Relaxed structures: amorphous Si0.8Ti0.2O1.45N0.36 on GaN

The learned potential PET-MAD made the insulator by melting and quenching. DFT then relaxed each cell, the stacks only partly.

A periodic stack with two interfaces, and hydrogen caps where the channel is cut (Ga120H18N138O72Si36Ti9), relaxed in r2SCAN:
393
Lattice="9.5674 5.5237 0 -9.5674 5.5237 0 0 0 49.0547" pbc="T T T"
Ga -1.585 2.766 0.024
Ga 1.572 2.799 0.126
Ga -6.404 5.551 0.064
Ga 6.354 5.531 0.211
Ga 4.737 8.297 0.256
N -1.604 10.117 0.547
N -1.601 4.606 0.64
N 4.741 4.621 0.592
N 1.543 4.659 0.631
N -3.259 7.297 0.638
N 3.16 7.349 0.64
N -0.007 7.384 0.587
N -0.028 1.838 0.686
N 3.206 1.881 0.681
N -7.987 4.618 0.664
N -4.807 4.611 0.654
N 6.342 7.366 0.673
Ga -0.003 1.838 2.609
Ga 3.195 1.848 2.615
Ga -4.782 4.624 2.618
Ga -1.591 4.613 2.575
Ga 1.58 4.62 2.573
Ga 4.759 4.599 2.593
Ga -3.205 7.348 2.582
Ga 0.004 7.36 2.554
Ga 3.17 7.352 2.604
Ga -1.577 10.117 2.586
Ga 1.592 10.125 2.593
Ga -3.183 1.849 2.655
N 0 0 3.237
N -4.784 2.762 3.237
N -1.595 2.762 3.237
N 1.595 2.762 3.237
N 4.784 2.762 3.237
N -6.378 5.524 3.237
N -3.189 5.524 3.237
N 0 5.524 3.237
N 3.189 5.524 3.237
N 6.378 5.524 3.237
N -1.595 8.286 3.237
N 1.595 8.286 3.237
Ga 0 0 5.194
Ga -4.784 2.762 5.194
Ga -1.595 2.762 5.194
Ga 1.595 2.762 5.194
Ga 4.784 2.762 5.194
Ga -6.378 5.524 5.194
Ga -3.189 5.524 5.194
Ga 0 5.524 5.194
Ga 3.189 5.524 5.194
Ga 6.378 5.524 5.194
Ga -1.595 8.286 5.194
Ga 1.595 8.286 5.194
N -3.189 1.841 5.835
N 0 1.841 5.835
N 3.189 1.841 5.835
N -7.973 4.603 5.835
N -4.784 4.603 5.835
N -1.595 4.603 5.835
N 1.595 4.603 5.835
N 4.784 4.603 5.835
N 7.973 4.603 5.835
N -3.189 7.365 5.835
N 0 7.365 5.835
N 3.189 7.365 5.835
Ga -3.189 1.841 7.792
Ga 0 1.841 7.792
Ga 3.189 1.841 7.792
Ga -7.973 4.603 7.792
Ga -4.784 4.603 7.792
Ga -1.595 4.603 7.792
Ga 1.595 4.603 7.792
Ga 4.784 4.603 7.792
Ga 7.973 4.603 7.792
Ga -3.189 7.365 7.792
Ga 0 7.365 7.792
Ga 3.189 7.365 7.792
N 0 0 8.432
N -4.784 2.762 8.432
N -1.595 2.762 8.432
N 1.595 2.762 8.432
N 4.784 2.762 8.432
N -6.378 5.524 8.432
N -3.189 5.524 8.432
N 0 5.524 8.432
N 3.189 5.524 8.432
N 6.378 5.524 8.432
N -1.595 8.286 8.432
N 1.595 8.286 8.432
Ga 0 0 10.389
Ga -4.784 2.762 10.389
Ga -1.595 2.762 10.389
Ga 1.595 2.762 10.389
Ga 4.784 2.762 10.389
Ga -6.378 5.524 10.389
Ga -3.189 5.524 10.389
Ga 0 5.524 10.389
Ga 3.189 5.524 10.389
Ga 6.378 5.524 10.389
Ga -1.595 8.286 10.389
Ga 1.595 8.286 10.389
N -3.189 1.841 11.029
N 0 1.841 11.029
N 3.189 1.841 11.029
N -7.973 4.603 11.029
N -4.784 4.603 11.029
N -1.595 4.603 11.029
N 1.595 4.603 11.029
N 4.784 4.603 11.029
N 7.973 4.603 11.029
N -3.189 7.365 11.029
N 0 7.365 11.029
N 3.189 7.365 11.029
H -3.189 1.841 12.049
H 0 1.841 12.049
H 3.189 1.841 12.049
H -7.973 4.603 12.049
H -1.595 4.603 12.049
H 4.784 4.603 12.049
H -3.189 7.365 12.049
H 0 7.365 12.049
H 3.189 7.365 12.049
H -3.189 1.841 16.009
H 0 1.841 16.009
H 3.189 1.841 16.009
H -7.973 4.603 16.009
H -1.595 4.603 16.009
H 4.784 4.603 16.009
H -3.189 7.365 16.009
H 0 7.365 16.009
H 3.189 7.365 16.009
N -3.189 1.841 17.029
N 0 1.841 17.029
N 3.189 1.841 17.029
N -7.973 4.603 17.029
N -4.784 4.603 17.029
N -1.595 4.603 17.029
N 1.595 4.603 17.029
N 4.784 4.603 17.029
N 7.973 4.603 17.029
N -3.189 7.365 17.029
N 0 7.365 17.029
N 3.189 7.365 17.029
Ga 0 0 17.669
Ga -4.784 2.762 17.669
Ga -1.595 2.762 17.669
Ga 1.595 2.762 17.669
Ga 4.784 2.762 17.669
Ga -6.378 5.524 17.669
Ga -3.189 5.524 17.669
Ga 0 5.524 17.669
Ga 3.189 5.524 17.669
Ga 6.378 5.524 17.669
Ga -1.595 8.286 17.669
Ga 1.595 8.286 17.669
N 0 0 19.626
N -4.784 2.762 19.626
N -1.595 2.762 19.626
N 1.595 2.762 19.626
N 4.784 2.762 19.626
N -6.378 5.524 19.626
N -3.189 5.524 19.626
N 0 5.524 19.626
N 3.189 5.524 19.626
N 6.378 5.524 19.626
N -1.595 8.286 19.626
N 1.595 8.286 19.626
Ga -3.189 1.841 20.266
Ga 0 1.841 20.266
Ga 3.189 1.841 20.266
Ga -7.973 4.603 20.266
Ga -4.784 4.603 20.266
Ga -1.595 4.603 20.266
Ga 1.595 4.603 20.266
Ga 4.784 4.603 20.266
Ga 7.973 4.603 20.266
Ga -3.189 7.365 20.266
Ga 0 7.365 20.266
Ga 3.189 7.365 20.266
N -3.189 1.841 22.223
N 0 1.841 22.223
N 3.189 1.841 22.223
N -7.973 4.603 22.223
N -4.784 4.603 22.223
N -1.595 4.603 22.223
N 1.595 4.603 22.223
N 4.784 4.603 22.223
N 7.973 4.603 22.223
N -3.189 7.365 22.223
N 0 7.365 22.223
N 3.189 7.365 22.223
Ga 0 0 22.863
Ga -4.784 2.762 22.863
Ga -1.595 2.762 22.863
Ga 1.595 2.762 22.863
Ga 4.784 2.762 22.863
Ga -6.378 5.524 22.863
Ga -3.189 5.524 22.863
Ga 0 5.524 22.863
Ga 3.189 5.524 22.863
Ga 6.378 5.524 22.863
Ga -1.595 8.286 22.863
Ga 1.595 8.286 22.863
N 0 0 24.82
N -4.784 2.762 24.82
N -1.595 2.762 24.82
N 1.595 2.762 24.82
N 4.784 2.762 24.82
N -6.378 5.524 24.82
N -3.189 5.524 24.82
N 0 5.524 24.82
N 3.189 5.524 24.82
N 6.378 5.524 24.82
N -1.595 8.286 24.82
N 1.595 8.286 24.82
Ga -3.197 1.848 25.417
Ga 0.018 1.828 25.413
Ga -1.567 4.623 25.44
Ga -3.189 7.369 25.414
Ga -1.573 10.127 25.443
Ga -7.967 4.612 25.488
Ga -4.801 4.611 25.509
Ga 1.585 4.626 25.539
Ga 4.766 4.592 25.463
Ga -6.379 7.363 25.477
Ga 0.008 7.356 25.497
Ga 3.195 7.359 25.458
N 0.042 1.839 27.338
N -3.171 7.349 27.326
N -3.157 1.872 27.394
N 3.202 1.872 27.427
N -7.945 4.63 27.422
N -1.479 4.615 27.394
N 3.263 7.352 27.404
N -1.539 10.149 27.376
N -4.799 4.62 27.526
N 4.777 4.562 27.464
N 0.037 7.377 27.452
N 1.6 4.694 27.554
Ga -1.52 2.774 27.737
Ga 6.433 5.501 27.916
Ga -3.124 5.501 27.968
Ga -4.731 8.206 27.975
Ga -1.573 8.312 27.985
Ga 1.637 8.312 28.011
Ga 0.027 0.016 28.101
Ga -4.742 2.769 28.066
Ga 1.598 2.816 28.062
Ga 3.227 5.558 28.128
Ga -6.431 5.573 28.252
Ga 0 5.621 28.387
O -2.506 5.539 29.65
O 6.285 5.555 29.687
O -1.914 8.253 29.731
O 2.15 8.406 29.749
O 1.242 2.739 29.815
O 0.136 0.311 29.878
N -6.699 6.074 30.046
O 4.876 7.936 30.021
O 3.572 6.02 30.231
O 0.242 6.067 30.16
O -4.244 7.265 30.219
Si -2.6 6.968 30.413
Si 1.318 1.244 30.488
Si 5.255 6.307 30.584
Si 3.222 7.707 30.65
Si -5.455 6.528 31.117
Si -0.213 6.485 31.69
O -1.844 6.731 31.808
O -4.958 5.284 32.019
O 1.238 1.473 32.093
O 3.702 2.234 32.067
O 5.695 6.111 32.075
O 0.517 7.845 32.228
O 3.27 8.038 32.178
O 0.15 5.362 32.763
Si 2.376 2.256 33
O -3.836 2.941 32.982
Ti -5.347 3.903 33.181
O 2.141 3.814 33.287
Si 6.07 6.946 33.451
Ti 0.584 8.869 33.736
O -1.056 9.707 33.66
O -7.443 4.442 33.843
Si 0.845 4.524 33.944
N -1.909 1.381 34.041
O -0.126 3.33 34.346
O -6.947 6.95 34.342
O 5.113 6.276 34.553
Si 8.351 5.442 34.675
O -5.07 4.118 34.942
Si -1.417 2.741 35.089
Si -7.581 5.64 35.086
O 1.258 5.368 35.244
O 0.792 7.878 35.227
O -2.505 3.96 35.262
N 0.328 0.207 35.366
Si -3.942 3.994 36.122
Si 1.555 6.713 36.088
O 7.705 5.2 36.177
O 3.145 6.95 36.255
Ti 4.882 6.416 36.364
N -6.88 5.389 36.565
N -1.01 2.165 36.656
Si -0.529 0.506 36.886
N -3.763 2.466 36.949
O 4.946 4.828 37.267
N -4.205 5.194 37.317
O 1.079 6.598 37.647
O 3.601 2.512 37.821
Si -2.176 2.627 37.792
Ti -5.903 6.114 37.775
O -1.908 4.237 38.152
N -0.022 0.202 38.399
Si 4.169 3.922 38.383
Si -3.19 5.076 38.683
Si 2.13 6.599 38.896
O 2.83 8.078 39.017
N 3.076 5.106 39.071
N -2.275 1.732 39.198
O -3.03 6.597 39.228
O -6.193 5.178 39.484
O 5.143 3.406 39.639
Si 2.555 9.372 39.98
Si 0.054 11.003 40.017
Si -3.377 2.413 40.135
N -3.711 4.076 40.105
O 1.013 9.69 40.238
Si -3.696 7.631 40.297
O 1.513 6.374 40.422
Si 2.419 5.022 40.656
O 0.693 1.222 40.91
O 1.367 3.817 40.854
O 8.287 5.05 40.86
O 5.338 7.045 41.145
O -4.657 6.699 41.243
O -2.489 8.198 41.194
Ti -4.89 4.873 41.373
O -6.299 3.673 41.455
Si 0.939 2.554 41.744
O 3.587 5.165 41.816
Si -1.947 9.541 41.877
Si 5.014 5.852 42.214
O 2.24 2.49 42.749
O -0.354 2.927 42.712
N 6.345 4.877 42.686
O -0.854 9.006 42.984
O -4.302 4.226 43.086
O 4.942 6.651 43.647
Ti -4.976 2.97 44.155
Si -0.701 2.692 44.282
Si 2.449 2.73 44.308
O -1.569 1.322 44.493
Ti 6.685 5.495 44.494
Si -0.854 8.467 44.503
O -1.036 6.852 44.818
O 0.842 2.446 44.934
N 3.306 4.135 44.883
O 0.935 5.197 44.919
N -6.536 6.852 45.025
O 2.637 7.102 45.028
N -6.235 4.038 45.126
N -1.423 4.039 45.144
O 0.598 8.878 45.121
N -2.269 9.206 45.182
O -3.802 2.841 45.54
Si -0.535 5.471 45.541
Si 2.392 5.543 45.474
O -3.8 6.778 45.523
Ti -5.365 5.704 45.708
Si 2.088 8.545 45.672
O 5.554 5.439 45.982
Si -3.046 8.041 46.166
Si -2.596 3.556 46.33
Si 4.322 4.435 46.269
Ti 1.588 1.22 46.44
O 5.096 3.182 47.091
N 3.096 5.314 47.068
O -0.315 5.563 47.143
O -3.348 4.728 47.233
O -9.196 5.666 47.212
O -1.864 2.508 47.329
O -6.353 5.825 47.311
O 2.019 8.363 47.271
O 1.714 2.674 47.392
O -2.035 7.701 47.361
Ga -3.179 5.447 48.94
Ga -0.052 5.54 48.933
Ga 3.101 5.548 48.908
Ga 0.025 0.033 48.992
Ga 4.782 2.766 49.049
Ga -1.646 8.218 49.035
Ga 1.585 8.328 49.006

A periodic stack with two interfaces, and hydrogen caps where the channel is cut (Ga120H18N138O72Si36Ti9), relaxed in r2SCAN:
393
Lattice="9.5674 5.5237 0 -9.5674 5.5237 0 0 0 47.8457" pbc="T T T"
Ga 1.592 8.241 0.019
Ga -9.537 5.531 0.117
Ga 0.044 5.506 0.096
Ga 4.762 8.21 0.102
Ga -4.808 8.27 0.105
Ga -3.219 5.551 0.151
N 7.96 4.616 0.547
N -3.16 1.844 0.642
N 1.569 4.444 0.581
N -4.792 4.567 0.629
N -6.402 7.254 0.563
N -0.016 7.356 0.645
N 1.597 10.111 0.623
N -0.035 1.823 0.658
N -1.599 4.628 0.656
N 4.741 4.588 0.668
N 3.155 7.287 0.706
N -3.19 7.373 0.745
Ga -6.393 7.344 2.542
Ga -3.181 1.843 2.587
Ga 0 1.852 2.601
Ga -7.961 4.602 2.583
Ga -4.797 4.603 2.588
Ga -1.594 4.605 2.607
Ga 1.602 4.572 2.556
Ga 4.773 4.607 2.593
Ga 7.964 4.607 2.57
Ga 3.181 7.348 2.61
Ga -3.188 7.371 2.644
Ga -0.001 7.369 2.596
N 0 0 3.237
N -4.784 2.762 3.237
N -1.595 2.762 3.237
N 1.595 2.762 3.237
N 4.784 2.762 3.237
N -6.378 5.524 3.237
N -3.189 5.524 3.237
N 0 5.524 3.237
N 3.189 5.524 3.237
N 6.378 5.524 3.237
N -1.595 8.286 3.237
N 1.595 8.286 3.237
Ga 0 0 5.194
Ga -4.784 2.762 5.194
Ga -1.595 2.762 5.194
Ga 1.595 2.762 5.194
Ga 4.784 2.762 5.194
Ga -6.378 5.524 5.194
Ga -3.189 5.524 5.194
Ga 0 5.524 5.194
Ga 3.189 5.524 5.194
Ga 6.378 5.524 5.194
Ga -1.595 8.286 5.194
Ga 1.595 8.286 5.194
N -3.189 1.841 5.835
N 0 1.841 5.835
N 3.189 1.841 5.835
N -7.973 4.603 5.835
N -4.784 4.603 5.835
N -1.595 4.603 5.835
N 1.595 4.603 5.835
N 4.784 4.603 5.835
N 7.973 4.603 5.835
N -3.189 7.365 5.835
N 0 7.365 5.835
N 3.189 7.365 5.835
Ga -3.189 1.841 7.792
Ga 0 1.841 7.792
Ga 3.189 1.841 7.792
Ga -7.973 4.603 7.792
Ga -4.784 4.603 7.792
Ga -1.595 4.603 7.792
Ga 1.595 4.603 7.792
Ga 4.784 4.603 7.792
Ga 7.973 4.603 7.792
Ga -3.189 7.365 7.792
Ga 0 7.365 7.792
Ga 3.189 7.365 7.792
N 0 0 8.432
N -4.784 2.762 8.432
N -1.595 2.762 8.432
N 1.595 2.762 8.432
N 4.784 2.762 8.432
N -6.378 5.524 8.432
N -3.189 5.524 8.432
N 0 5.524 8.432
N 3.189 5.524 8.432
N 6.378 5.524 8.432
N -1.595 8.286 8.432
N 1.595 8.286 8.432
Ga 0 0 10.389
Ga -4.784 2.762 10.389
Ga -1.595 2.762 10.389
Ga 1.595 2.762 10.389
Ga 4.784 2.762 10.389
Ga -6.378 5.524 10.389
Ga -3.189 5.524 10.389
Ga 0 5.524 10.389
Ga 3.189 5.524 10.389
Ga 6.378 5.524 10.389
Ga -1.595 8.286 10.389
Ga 1.595 8.286 10.389
N -3.189 1.841 11.029
N 0 1.841 11.029
N 3.189 1.841 11.029
N -7.973 4.603 11.029
N -4.784 4.603 11.029
N -1.595 4.603 11.029
N 1.595 4.603 11.029
N 4.784 4.603 11.029
N 7.973 4.603 11.029
N -3.189 7.365 11.029
N 0 7.365 11.029
N 3.189 7.365 11.029
H -3.189 1.841 12.049
H 0 1.841 12.049
H 3.189 1.841 12.049
H -7.973 4.603 12.049
H -1.595 4.603 12.049
H 4.784 4.603 12.049
H -3.189 7.365 12.049
H 0 7.365 12.049
H 3.189 7.365 12.049
H -3.189 1.841 16.009
H 0 1.841 16.009
H 3.189 1.841 16.009
H -7.973 4.603 16.009
H -1.595 4.603 16.009
H 4.784 4.603 16.009
H -3.189 7.365 16.009
H 0 7.365 16.009
H 3.189 7.365 16.009
N -3.189 1.841 17.029
N 0 1.841 17.029
N 3.189 1.841 17.029
N -7.973 4.603 17.029
N -4.784 4.603 17.029
N -1.595 4.603 17.029
N 1.595 4.603 17.029
N 4.784 4.603 17.029
N 7.973 4.603 17.029
N -3.189 7.365 17.029
N 0 7.365 17.029
N 3.189 7.365 17.029
Ga 0 0 17.669
Ga -4.784 2.762 17.669
Ga -1.595 2.762 17.669
Ga 1.595 2.762 17.669
Ga 4.784 2.762 17.669
Ga -6.378 5.524 17.669
Ga -3.189 5.524 17.669
Ga 0 5.524 17.669
Ga 3.189 5.524 17.669
Ga 6.378 5.524 17.669
Ga -1.595 8.286 17.669
Ga 1.595 8.286 17.669
N 0 0 19.626
N -4.784 2.762 19.626
N -1.595 2.762 19.626
N 1.595 2.762 19.626
N 4.784 2.762 19.626
N -6.378 5.524 19.626
N -3.189 5.524 19.626
N 0 5.524 19.626
N 3.189 5.524 19.626
N 6.378 5.524 19.626
N -1.595 8.286 19.626
N 1.595 8.286 19.626
Ga -3.189 1.841 20.266
Ga 0 1.841 20.266
Ga 3.189 1.841 20.266
Ga -7.973 4.603 20.266
Ga -4.784 4.603 20.266
Ga -1.595 4.603 20.266
Ga 1.595 4.603 20.266
Ga 4.784 4.603 20.266
Ga 7.973 4.603 20.266
Ga -3.189 7.365 20.266
Ga 0 7.365 20.266
Ga 3.189 7.365 20.266
N -3.189 1.841 22.223
N 0 1.841 22.223
N 3.189 1.841 22.223
N -7.973 4.603 22.223
N -4.784 4.603 22.223
N -1.595 4.603 22.223
N 1.595 4.603 22.223
N 4.784 4.603 22.223
N 7.973 4.603 22.223
N -3.189 7.365 22.223
N 0 7.365 22.223
N 3.189 7.365 22.223
Ga 0 0 22.863
Ga -4.784 2.762 22.863
Ga -1.595 2.762 22.863
Ga 1.595 2.762 22.863
Ga 4.784 2.762 22.863
Ga -6.378 5.524 22.863
Ga -3.189 5.524 22.863
Ga 0 5.524 22.863
Ga 3.189 5.524 22.863
Ga 6.378 5.524 22.863
Ga -1.595 8.286 22.863
Ga 1.595 8.286 22.863
N 0 0 24.82
N -4.784 2.762 24.82
N -1.595 2.762 24.82
N 1.595 2.762 24.82
N 4.784 2.762 24.82
N -6.378 5.524 24.82
N -3.189 5.524 24.82
N 0 5.524 24.82
N 3.189 5.524 24.82
N 6.378 5.524 24.82
N -1.595 8.286 24.82
N 1.595 8.286 24.82
Ga -0.006 1.817 25.435
Ga -4.768 4.62 25.414
Ga -1.585 4.615 25.446
Ga -3.195 7.387 25.4
Ga 6.365 7.351 25.427
Ga 3.203 1.86 25.454
Ga 1.589 4.601 25.523
Ga 4.798 4.602 25.469
Ga 0.027 7.385 25.53
Ga 3.164 7.37 25.487
Ga -1.587 10.126 25.527
Ga 1.581 10.12 25.511
N -4.67 4.701 27.334
N -3.201 7.455 27.277
N -0.1 1.808 27.357
N 3.214 1.918 27.402
N -7.93 4.641 27.447
N 4.83 4.631 27.385
N 3.161 7.389 27.423
N 6.344 7.374 27.382
N -1.551 4.625 27.477
N 0.108 7.425 27.543
N -1.566 10.108 27.484
N 1.563 4.578 27.587
Ga -1.644 2.758 27.803
Ga -4.794 2.818 27.908
Ga -6.302 5.573 27.864
Ga 1.528 2.649 28.03
Ga 3.243 5.543 28.05
Ga -3.099 5.691 27.96
Ga 4.829 2.823 28.08
Ga 6.405 5.525 28.111
Ga -1.597 8.244 28.057
Ga 0 5.609 28.196
Ga -9.522 5.497 28.325
Ga 1.704 8.392 28.352
O -1.88 6.684 29.296
O 1.153 1.42 29.442
O -4.961 3.237 29.618
O 3.711 5.408 29.751
O -6.087 5.605 29.75
O 6.823 5.829 29.841
O -4.24 8.167 29.827
O -0.168 10.134 29.949
N 2.039 8.777 30.258
Si -6.02 4.012 30.507
Si -7.279 6.599 30.538
O 0.013 5.756 30.642
O -2.772 2.815 30.678
O 2.933 2.518 30.774
Si -1.548 6.358 30.872
Si 6.58 6.752 31.112
Si 0.879 9.759 31.15
Si 4.513 2.726 31.23
O -2.657 5.269 31.259
Si 3.935 5.547 31.325
O 5.043 6.684 31.664
Si -3.327 3.911 31.765
N -7.612 5.498 31.755
O -1.658 7.618 31.828
O -5.017 4.229 31.876
O 4.586 4.178 31.912
O 2.499 5.871 31.95
Si 0.928 5.53 32.132
O 7.626 6.584 32.337
O -4.804 7.065 32.289
O 0.746 3.922 32.367
O 0.199 9.172 32.471
Ti -5.998 5.853 33.057
Si -0.585 7.884 33.099
O -2.796 3.42 33.196
N 0.293 6.493 33.295
Si -1.979 2.05 33.656
O 2.324 2.399 33.89
Si 0.924 3.338 33.891
N -0.44 2.362 34.309
O -1.413 8.219 34.45
O 6.629 6.837 34.718
N -5.959 5.896 34.761
O 1.222 4.524 34.904
O 1.382 8.28 35.082
O -8.839 5.322 35.222
Si 2.941 1.827 35.33
Ti 1.26 6.357 35.406
Ti -0.014 1.302 35.879
O 5.855 4.694 36.094
Si -1.316 7.946 36.067
Si 1.045 9.472 36.072
Si 6.43 6.217 36.2
N 1.626 1.961 36.503
N 3.957 2.643 36.48
N 2.671 6.333 36.505
N -0.372 6.601 36.562
O -2.852 7.815 36.59
Si 5.473 3.299 36.827
N -0.496 9.234 36.846
N 7.974 6.28 36.931
O 5.309 7.078 36.99
O 2.168 9.7 37.28
Si 3.776 6.973 37.512
Si 2.798 2.265 37.724
Si 8.638 5.005 37.849
Si -0.22 6.386 38.215
O 5.312 3.548 38.443
O -9.116 5.689 38.417
O 0.745 5.136 38.534
O -6.52 6.376 38.518
Si -7.578 5.149 38.575
O 2.505 3.317 38.926
O -1.664 6.009 38.921
N 3.572 7.443 39.027
O 7.802 4.514 39.136
O 0.316 7.616 39.228
Si 1.174 3.982 39.522
O -0.034 2.865 39.608
Ti 6.386 3.719 39.856
O -7.481 4.572 40.112
Si -2.08 6.242 40.446
Si 3.545 7.767 40.583
O -2.85 7.616 40.674
Si 0.438 7.736 40.833
Si -0.52 2.101 40.935
O -2.831 4.938 40.998
O 5.739 4.918 40.984
O -5.162 3.546 41.128
O 1.371 4.563 41.063
O -2.041 1.546 41.167
O 0.508 0.935 41.337
O -0.591 6.423 41.335
N 1.997 7.658 41.512
O -0.156 9.13 41.466
O 4.029 6.506 41.639
Ti -8.382 4.839 41.704
Si -4.1 4.464 41.91
O -0.612 3.289 42.081
Si 4.836 5.02 42.332
Ti 0.167 4.854 42.432
O -4.809 5.878 42.368
O 4.635 3.305 42.458
Si 2.753 6.799 42.85
Ti -2.499 1.831 42.901
O -3.414 3.427 43.03
Si -4.892 7.35 43.138
O 3.554 5.294 43.449
O 5.886 5.946 43.366
O -7.88 5.223 43.502
O 1.304 6.086 43.612
O -1.328 5.241 43.656
O -0.962 1.596 43.942
O -6.241 7.206 44.046
O -3.477 7.354 43.971
N 3.416 7.81 44.023
O 0.838 3.782 44.363
Si -7.216 6.089 44.739
Si -0.038 2.407 45.011
Ti 4.439 6.292 45.01
Si 1.467 5.23 45.051
Ti -1.541 4.914 45.32
Si 3.106 8.777 45.378
Si -3.261 7.479 45.544
N -6.381 4.972 45.744
N 1.183 1.488 45.831
N 2.898 5.41 45.911
N -1.217 3.179 45.997
O 0.14 5.637 46.016
O -1.9 8.185 46.029
O -3.015 5.843 46.094
O 5.794 5.758 46.078
O 4.449 8.08 46.148
O 1.716 8.274 46.071
O -4.609 8.039 46.18
Ga -6.356 5.415 47.625
Ga 1.572 2.531 47.652
Ga -1.592 2.783 47.814
Ga 3.135 5.455 47.782
Ga 6.303 5.528 47.798
Ga -1.614 8.265 47.835
